Tl2At3 (I41/amd)

The starting structure is a guess, made by putting other elements into another crystal's structure, with its cell estimated from like compounds, by learned potentials and a fit to DFT's volumes.

The geometry is from PBEsol (our DFT code, 620 eV cutoff) under symmetry constraints. Values from the hybrid HSE06 (our DFT code) and the machine-learned potential PET-MAD-S 1.6 follow a separate relaxation.

Computing times, on virtual CPUs of a shared AMD EPYC server
Method | k-points | One run
PBEsol (our DFT code) | 5×5×5 | 50 s on 2 CPUs
MVS (VASP) | 5×5×5 | not given
r2SCAN (VASP) | 5×5×5 | not given
HSE03 (VASP) | 6×6×6 | not given
HSE06 (our DFT code) | 5×5×5 | 94 s on 16 CPUs
PET-MAD-S 1.6 | n/a | under 1 s on 1 CPU
One run is the wall time to compute the 10-atom cell from scratch, at fixed geometry with those k-points, plus any analysis of its bands, orbitals and charges, which differs between methods. HSE03 (VASP) takes its exact exchange from every second k-point along each axis.

Spin-orbit coupling splits the 6p bands of At by 2 eV or more, so the gaps, masses and densities of states of a method without it are rough. HSE06 tends to make a metal's bands too wide and its moments too large, so a GGA is often nearer to measurement. The density of states is a broadened average over interpolated bands, and can be 20% or more from the value at the Fermi level itself. A review of the runs doubts the density of states, as the k-mesh, or the interpolation on it, may be too coarse. A review of the runs doubts the density of states, as the k-points may have missed a band edge, or a crossing of bands.

Tetragonal, I41/amd (No. 141, origin choice 1), with a = 6.653 Å, c = 17.816 Å
Tl 8e (0, 0, 0.3039)
At 4b (0, 0, 1/2), 8c (0, 1/4, 0.1250)

Property | Method and value
Formation energy (eV/atom) | PBEsol gives −0.543, HSE06 gives −0.789, PET-MAD-S 1.6 gives −0.730
Volume per atom (Å³) | PBEsol gives 39.42, HSE06 gives 42.77, PET-MAD-S 1.6 gives 43.15
Bulk modulus (GPa) | PBEsol gives 22, PET-MAD-S 1.6 gives 21
Density of states at E_F (states/eV per atom) | PBEsol gives 0.13, HSE06 gives 0.10
Shear modulus (GPa) | PBEsol gives 7, PET-MAD-S 1.6 gives 7

It has no band gap in PBEsol, and the states at the Fermi level are mainly At p. It has none in HSE03 or HSE06 either. With 6×6×6 k-points in place of 5×5×5, PBEsol gives a density of states at E_F of 0.08 states/eV per atom.

At 0 K, PBEsol finds no imaginary vibration at the zone centre, though local-orbital LDA in the program CP2K finds a vibration that is very soft or unstable.